Relaxed surfaces of PaSc2Fe (Cmcm)

Miller indices refer to the conventional cell with roughly a = 3.4 Å, b = 11.1 Å, c = 9.1 Å. A slab's termination, or an adsorbate's site, needn't be the most stable one. Unless it was free, the lattice is the bulk crystal's, which may come from another functional.

A (010) slab (6 Fe, 6 Pa and 12 Sc atoms), relaxed in r2SCAN:
24
Lattice="3.4185 0 0 0 9.0148 0 0 0 30.0653" pbc="T T F"
Pa 0 2.254 7.892
Sc 1.709 5.104 8.368
Sc 1.709 8.418 8.368
Fe 1.709 2.254 9.348
Fe 0 6.761 9.687
Sc 0 0.582 10.755
Sc 0 3.926 10.755
Pa 1.709 6.761 11.276
Pa 1.709 2.254 13.266
Sc 0 5.154 13.82
Sc 0 8.369 13.82
Fe 0 2.254 14.784
Fe 1.709 6.761 15.282
Sc 1.709 0.646 16.246
Sc 1.709 3.861 16.246
Pa 0 6.761 16.799
Pa 0 2.254 18.79
Sc 1.709 5.089 19.311
Sc 1.709 8.433 19.311
Fe 1.709 2.254 20.378
Fe 0 6.761 20.717
Sc 0 0.596 21.697
Sc 0 3.911 21.697
Pa 1.709 6.761 22.174

A (001) slab (4 Fe, 4 Pa and 8 Sc atoms), relaxed in r2SCAN:
16
Lattice="3.4185 0 0 1.7092 5.505 0 0 0 32.2424" pbc="T T F"
Sc 3.418 1.469 7.918
Pa 3.418 4.525 9.157
Fe 1.709 3.004 9.487
Sc 3.418 1.503 10.955
Sc 1.709 3.953 12.223
Pa 1.709 0.974 13.829
Fe 3.418 2.478 13.898
Sc 1.709 3.953 15.466
Sc 3.418 1.552 16.776
Fe 1.709 3.027 18.345
Pa 3.418 4.531 18.413
Sc 3.418 1.552 20.019
Sc 1.709 4.002 21.287
Fe 3.418 2.501 22.756
Pa 1.709 0.98 23.085
Sc 1.709 4.036 24.325

A (023) slab (8 Fe, 8 Pa and 16 Sc atoms), relaxed in r2SCAN:
32
Lattice="3.4185 0 0 1.7092 18.8152 0 0 0 24.4757" pbc="T T F"
Sc 1.709 0.915 8.134
Fe 3.418 6.46 8.145
Pa 3.418 16.368 8.247
Sc 3.418 10.764 8.313
Sc 1.709 13.51 8.332
Sc 1.709 4.393 8.377
Pa 1.709 7.847 8.371
Fe 1.709 17.741 8.875
Fe 1.709 11.226 10.434
Pa 3.418 2.455 10.559
Sc 3.418 5.829 10.739
Pa 3.418 12.627 11.017
Sc 1.709 15.557 10.986
Sc 3.418 18.263 10.954
Sc 3.418 9.146 11.074
Fe 1.709 3.707 11.389
Fe 3.418 16.134 13.087
Sc 1.709 10.695 13.402
Sc 1.709 1.578 13.522
Sc 3.418 4.283 13.49
Pa 1.709 7.214 13.458
Sc 1.709 14.012 13.736
Pa 1.709 17.386 13.916
Fe 3.418 8.614 14.041
Fe 3.418 2.1 15.601
Sc 3.418 6.33 16.143
Pa 3.418 11.994 16.104
Sc 3.418 15.447 16.099
Pa 1.709 3.473 16.228
Sc 1.709 9.076 16.162
Sc 1.709 0.111 16.342
Fe 1.709 13.381 16.331

A (011) slab (6 Fe, 6 Pa and 12 Sc atoms), relaxed in r2SCAN:
24
Lattice="3.4185 0 0 0 14.2297 0 0 0 25.6243" pbc="T T F"
Sc 1.709 3.023 8.187
Fe 0 5.083 8.17
Pa 1.709 6.414 8.639
Sc 0 9.299 9.079
Sc 1.709 12.026 9.552
Pa 0 0.62 10.083
Sc 0 4.039 10.663
Fe 1.709 1.939 10.813
Fe 1.709 9.391 11.234
Sc 0 7.24 11.524
Pa 0 10.661 12.056
Sc 1.709 13.577 12.54
Sc 0 2.009 13.085
Pa 1.709 4.925 13.568
Sc 1.709 8.346 14.101
Fe 0 6.194 14.39
Fe 0 13.647 14.811
Sc 1.709 11.547 14.961
Pa 1.709 0.736 15.541
Sc 0 3.56 16.072
Sc 1.709 6.287 16.545
Pa 0 9.172 16.985
Sc 0 12.562 17.437
Fe 1.709 10.503 17.454
